Relaxed structures: Fm-3m Al(111) on Fm-3m Cs2ZrCl6(111)

7 cells of Al(111) on 1 of Cs2ZrCl6(111), with [12-3] along [10-1]; the film is strained by −2.0% and −2.0% in the plane and +1.8% along its normal. The learned potential PET-MAD placed the film on the substrate, for up to three pairs of terminations. DFT then relaxed up to 6 Å on each side of the interface, with the rest of the substrate held and the rest of the film rigid, and the same atoms of each slab alone.

The interface (Al42Cl24Cs8Zr4), relaxed in r2SCAN+rVV10:
78
Lattice="7.2954 0 0 -3.6477 6.318 0 0 0 50.4" pbc="T T F"
Cl 1.757 1.02 7.258
Cl 5.531 1.021 7.261
Cs 0.005 4.214 7.309
Cl 3.645 4.29 7.255
Zr -0.002 0.004 8.651
Cl -0.002 2.005 10.117
Cl -1.916 5.317 10.113
Cl 1.91 5.316 10.112
Cs 3.65 2.111 10.218
Cs 0 0 13.201
Cl 3.648 0.086 13.261
Cl 1.898 3.116 13.261
Cl 5.397 3.116 13.261
Zr 3.648 2.106 14.69
Cl 1.898 1.096 16.118
Cl 5.397 1.096 16.118
Cl 3.648 4.127 16.118
Cs 0 4.212 16.179
Cs 3.648 2.106 19.157
Cl 0 2.192 19.218
Cl -1.75 5.222 19.218
Cl 1.75 5.222 19.218
Zr 0 4.212 20.646
Cs 0 0 22.136
Cl -1.75 3.202 22.075
Cl 1.75 3.202 22.075
Cl 0 6.232 22.075
Cs -0.006 4.195 25.094
Cl 3.648 4.293 25.148
Cl 1.727 0.993 25.15
Cl 5.546 0.98 25.151
Zr 3.64 6.298 26.614
Cs 3.64 2.085 27.868
Cl -0.018 2.012 28.016
Cl -1.886 5.291 28.011
Cl 1.886 5.269 28.013
Al 4.174 0.567 31.535
Al -0.518 1.472 31.478
Al 2.084 2.377 31.539
Al 4.696 3.281 31.536
Al 0.004 4.18 31.518
Al 2.611 5.083 31.479
Al -2.08 5.988 31.476
Al 5.723 0.282 33.858
Al 1.027 1.181 33.857
Al 3.634 2.087 33.869
Al -1.053 2.987 33.865
Al 1.551 3.896 33.866
Al 4.152 4.798 33.857
Al -0.539 5.696 33.864
Al 2.584 0.895 36.2
Al 5.19 1.798 36.2
Al 0.5 2.7 36.2
Al 3.106 3.603 36.2
Al -1.584 4.505 36.2
Al 1.021 5.408 36.2
Al 3.627 6.311 36.2
Al 4.148 0.594 38.537
Al -0.542 1.497 38.537
Al 2.063 2.399 38.537
Al 4.669 3.302 38.537
Al -0.021 4.205 38.537
Al 2.584 5.107 38.537
Al -2.106 6.01 38.537
Al 5.715 0.288 40.866
Al 1.025 1.191 40.866
Al 3.631 2.093 40.866
Al -1.059 2.996 40.866
Al 1.546 3.898 40.866
Al 4.152 4.801 40.866
Al -0.538 5.704 40.866
Al 2.587 0.885 43.22
Al 5.193 1.788 43.22
Al 0.503 2.69 43.22
Al 3.108 3.593 43.22
Al -1.582 4.495 43.22
Al 1.024 5.398 43.22
Al 3.629 6.301 43.22

The strained slab of Fm-3m Al(111) alone (Al42), relaxed in r2SCAN+rVV10:
42
Lattice="7.2954 0 0 -3.6477 6.318 0 0 0 25.6" pbc="T T F"
Al 4.161 0.579 6.949
Al -0.529 1.482 6.949
Al 2.076 2.385 6.949
Al 4.682 3.287 6.949
Al -0.008 4.19 6.949
Al 2.598 5.092 6.949
Al -2.092 5.995 6.949
Al 5.728 0.276 9.298
Al 1.038 1.178 9.298
Al 3.644 2.081 9.298
Al -1.046 2.983 9.298
Al 1.559 3.886 9.298
Al 4.165 4.788 9.298
Al -0.525 5.691 9.298
Al 2.599 0.879 11.631
Al 5.205 1.782 11.631
Al 0.515 2.685 11.631
Al 3.12 3.587 11.631
Al -1.57 4.49 11.631
Al 1.036 5.392 11.631
Al 3.641 6.295 11.631
Al 4.162 0.579 13.968
Al -0.528 1.481 13.968
Al 2.078 2.384 13.968
Al 4.683 3.286 13.968
Al -0.006 4.189 13.968
Al 2.599 5.091 13.968
Al -2.091 5.994 13.968
Al 5.73 0.273 16.297
Al 1.04 1.175 16.297
Al 3.645 2.078 16.297
Al -1.045 2.98 16.297
Al 1.561 3.883 16.297
Al 4.166 4.786 16.297
Al -0.524 5.688 16.297
Al 2.602 0.87 18.651
Al 5.207 1.772 18.651
Al 0.517 2.675 18.651
Al 3.123 3.577 18.651
Al -1.567 4.48 18.651
Al 1.038 5.383 18.651
Al 3.644 6.285 18.651
